Relaxed point defects in AlTiLiO4 (P4322)

Each is one defect in a periodic cell, named by the atoms that it adds and removes. Nearby atoms may have rearranged, and its site needn't be the most stable one. Unless it was free, the lattice is the bulk crystal's, which may come from another functional.

One O vacancy (Al16Li16O63Ti16, net moment 2 μB), relaxed in r2SCAN:
111
Lattice="5.7834 5.7834 -8.1555 5.7834 -5.7834 -8.1555 -5.7834 -5.7834 -8.1555" pbc="T T T"
Li 4.365 -4.352 -21.449
O 4.364 -5.907 -20.252
O 3.076 -7.217 -18.449
Ti 4.444 -2.902 -18.36
Al 4.388 -5.797 -18.344
O 3.067 -4.366 -18.267
O 5.658 -4.373 -18.209
Li 1.46 -1.849 -17.633
Li 1.416 -7.238 -17.377
Li 7.229 -1.453 -17.327
O 4.378 -5.652 -16.448
O 4.368 -3.063 -16.397
O 1.376 -8.972 -16.314
Ti 2.902 -4.431 -16.301
Al 5.792 -4.38 -16.309
O 1.423 -5.666 -16.183
O 1.411 -3.077 -16.247
O 7.201 -3.066 -16.22
Li 4.387 -7.147 -15.255
Li 4.309 -1.4 -15.29
Li 10.119 -1.426 -15.285
O 0.187 -10.29 -14.546
O 0.124 -4.364 -14.426
O 2.713 -4.358 -14.36
O 5.909 -4.369 -14.405
O 2.693 1.279 -14.405
Ti 1.458 -8.662 -14.303
Al 1.369 -5.779 -14.277
Ti 1.371 -2.864 -14.284
Ti 7.129 -2.885 -14.264
Al 7.171 0 -14.286
O 2.74 -7.182 -14.2
O 2.642 -1.378 -14.245
O 8.496 -1.408 -14.188
O 0.133 -7.198 -14.144
O 0.121 -1.389 -14.128
O 5.914 -1.403 -14.141
Al 1.396 0.01 -14.035
Li -1.432 -4.35 -13.287
Li 4.346 -4.355 -13.258
Li 4.343 1.394 -13.229
O 1.408 -5.909 -12.377
O 7.19 -0.11 -12.373
O 1.432 -8.497 -12.309
Al 0.01 -7.193 -12.253
Ti -2.869 -7.108 -12.252
O 1.393 -2.733 -12.323
O 7.218 -2.703 -12.315
O 1.378 -0.126 -12.267
O -1.41 -8.5 -12.16
Ti 2.883 -7.141 -12.222
O -1.4 -2.721 -12.189
O 4.428 -2.727 -12.212
Ti 2.91 -1.462 -12.172
Al 0.003 -1.38 -12.219
Al 5.772 -1.386 -12.229
Ti 8.642 -1.315 -12.241
O -1.41 -5.901 -12.085
O 4.376 -5.91 -12.087
O 4.368 -0.136 -12.092
Li 1.437 -4.363 -11.231
Li 7.205 -4.317 -11.163
Li 1.453 1.45 -11.184
Li 7.226 1.435 -11.215
O -2.71 -7.192 -10.271
O -0.13 -7.198 -10.329
O 3.074 -7.192 -10.267
Ti -1.341 -2.925 -10.336
Ti 4.324 -2.872 -10.259
O -0.136 -1.424 -10.329
O 5.648 -1.414 -10.34
Al -1.409 -5.789 -10.152
Al 4.418 -5.786 -10.178
O 3.064 -1.362 -10.228
Al 4.402 0 -10.201
Ti 4.377 2.875 -10.2
O -0.114 -4.371 -10.06
O 3.047 -4.39 -10.114
O -2.693 -4.338 -10.078
O 3.069 1.431 -10.104
O 5.662 1.428 -10.057
O 5.654 -4.397 -10.003
Li 1.431 -1.43 -9.158
O -1.423 -5.603 -8.28
O 4.375 -5.637 -8.275
O 4.376 0.14 -8.289
Al 0.036 -4.4 -8.166
Ti 2.86 -4.404 -8.179
Al 5.612 -4.208 -8.161
O -1.325 -2.972 -8.223
O 4.272 -3.019 -8.202
Al 5.786 1.394 -8.158
O 4.36 2.723 -8.235
Ti -2.714 -4.114 -8.096
O 1.411 -3.073 -8.069
Ti 2.906 1.359 -8.129
O 1.406 -5.668 -8.019
O 1.413 0.132 -8.01
Li 4.34 -1.416 -7.125
O 0.122 -4.364 -6.252
O 2.703 -4.373 -6.189
O 2.715 1.416 -6.191
Ti 1.369 -2.91 -6.08
Al 1.387 0.002 -6.111
O 0.137 -1.409 -5.965
O 2.716 -1.411 -6.025
O 1.421 -0.119 -4.201
O 1.42 -2.711 -4.144
Al -0.004 -1.388 -4.07
O -1.422 -2.719 -3.998
O -0.124 -1.423 -2.173
